Relaxed structures: P63/mmc Sm(0001) on Pm-3m PrCd(110)

11 cells of Sm(0001) on 6 of PrCd(110), with [5-4-10] along [1-12]; the film is strained by +3.3% and −3.1% in the plane and +0.0% along its normal. The learned potential PET-MAD placed the film on the substrate, for up to three pairs of terminations. DFT then relaxed up to 6 Å on each side of the interface, with the rest of the substrate held and the rest of the film rigid, and the same atoms of each slab alone.

The interface (Cd30Pr30Sm44), relaxed in r2SCAN+rVV10:
104
Lattice="7.6992 5.4442 0 -7.6992 10.8883 0 0 0 35.84" pbc="T T F"
Pr -3.849 5.443 6.633
Pr 0 5.443 6.633
Pr 3.85 5.443 6.633
Pr -7.699 10.887 6.633
Pr -3.849 10.887 6.633
Pr 0 10.887 6.633
Cd -1.921 2.724 6.891
Cd 1.928 2.724 6.891
Cd -5.771 8.168 6.891
Cd -1.921 8.168 6.891
Cd 1.928 8.168 6.891
Cd -1.921 13.612 6.891
Cd -1.919 5.447 9.303
Cd 1.931 5.447 9.303
Cd 5.78 5.447 9.303
Cd -5.769 10.891 9.303
Cd -1.919 10.891 9.303
Cd 1.931 10.891 9.303
Pr -0.004 2.72 9.583
Pr 3.846 2.72 9.583
Pr -3.854 8.164 9.583
Pr -0.004 8.164 9.583
Pr 3.846 8.164 9.583
Pr -0.004 13.608 9.583
Pr 0 0 12.278
Cd -1.925 2.722 12.278
Cd 1.925 2.722 12.278
Pr -3.85 5.444 12.278
Pr 0 5.444 12.278
Pr 3.85 5.444 12.278
Cd -5.774 8.166 12.278
Cd -1.925 8.166 12.278
Cd 1.925 8.166 12.278
Pr -3.85 10.888 12.278
Pr 0 10.888 12.278
Cd -1.925 13.61 12.278
Cd 1.887 10.946 14.844
Cd 1.959 5.523 14.913
Cd 5.827 5.56 14.88
Cd -5.741 10.948 14.92
Cd -1.939 10.942 14.867
Pr 3.926 2.799 15.045
Pr 3.861 8.246 15.032
Pr -0.018 13.688 15.032
Pr 0.118 2.79 15.113
Cd -1.848 5.494 15.105
Pr -3.895 8.178 15.077
Pr 0.023 8.201 15.052
Pr -0.024 10.777 17.526
Pr 0.022 0.292 17.64
Pr 3.964 5.697 17.59
Pr -3.806 10.648 17.561
Pr 3.703 10.973 17.619
Cd -1.916 3.076 17.832
Pr 0.306 5.334 17.786
Cd -1.871 7.848 17.777
Cd -1.834 13.566 17.856
Cd 2.606 2.686 18.023
Cd 1.859 8.173 17.976
Cd 1.542 13.689 17.952
Sm -4.197 7.918 20.453
Sm -0.735 8.801 20.53
Sm 4.627 3.876 20.57
Sm -1.678 5.398 20.615
Sm -0.056 12.33 20.58
Sm 1.055 2.843 20.668
Sm 5.407 7.285 20.662
Sm 2.627 9.829 20.686
Sm -7.105 10.201 20.736
Sm -3.626 11.431 20.722
Sm 1.925 6.32 20.776
Sm -0.231 1.308 23.533
Sm 3.229 2.385 23.495
Sm -2.297 7.311 23.486
Sm 1.183 8.313 23.53
Sm 4.689 9.284 23.503
Sm -5.094 9.785 23.513
Sm -1.595 10.761 23.499
Sm 1.906 11.814 23.473
Sm -0.983 14.204 23.472
Sm 0.436 4.823 23.556
Sm 3.968 5.81 23.557
Sm 1.304 2.905 26.464
Sm 4.803 3.895 26.464
Sm -1.496 5.379 26.464
Sm 2.004 6.369 26.464
Sm 5.503 7.359 26.464
Sm -4.296 7.854 26.464
Sm -0.796 8.844 26.464
Sm 2.703 9.834 26.464
Sm -7.095 10.329 26.464
Sm -3.596 11.318 26.464
Sm -0.096 12.308 26.464
Sm -0.721 3.432 29.24
Sm 2.779 4.422 29.24
Sm 6.279 5.412 29.24
Sm -3.52 5.907 29.24
Sm -0.021 6.896 29.24
Sm 3.479 7.886 29.24
Sm -2.82 9.371 29.24
Sm 0.679 10.361 29.24
Sm -5.62 11.846 29.24
Sm -2.12 12.835 29.24
Sm 1.379 13.825 29.24

The strained slab of P63/mmc Sm(0001) alone (Sm44), relaxed in r2SCAN+rVV10:
44
Lattice="7.6992 5.4442 0 -7.6992 10.8883 0 0 0 21.6" pbc="T T F"
Sm 1.31 2.917 6.499
Sm 4.81 3.904 6.5
Sm -1.488 5.389 6.498
Sm 2.01 6.38 6.495
Sm 5.507 7.369 6.497
Sm -4.29 7.865 6.499
Sm -0.791 8.855 6.498
Sm 2.71 9.845 6.498
Sm -7.088 10.337 6.5
Sm -3.591 11.328 6.499
Sm -0.091 12.319 6.499
Sm -0.191 1.393 9.282
Sm 3.31 2.381 9.285
Sm 0.513 4.858 9.285
Sm 4.01 5.847 9.283
Sm -2.289 7.331 9.284
Sm 1.211 8.321 9.283
Sm 4.712 9.311 9.283
Sm -5.088 9.805 9.286
Sm -1.589 10.796 9.285
Sm 1.911 11.786 9.285
Sm -0.889 14.261 9.286
Sm 1.301 2.92 12.248
Sm 4.801 3.91 12.248
Sm -1.499 5.395 12.248
Sm 2.001 6.385 12.248
Sm 5.5 7.375 12.248
Sm -4.298 7.87 12.248
Sm -0.799 8.86 12.248
Sm 2.701 9.849 12.248
Sm -7.098 10.344 12.248
Sm -3.599 11.334 12.248
Sm -0.099 12.324 12.248
Sm -0.723 3.448 15.024
Sm 2.776 4.437 15.024
Sm 6.276 5.427 15.024
Sm -3.523 5.922 15.024
Sm -0.023 6.912 15.024
Sm 3.476 7.902 15.024
Sm -2.823 9.387 15.024
Sm 0.677 10.377 15.024
Sm -5.623 11.861 15.024
Sm -2.123 12.851 15.024
Sm 1.376 13.841 15.024
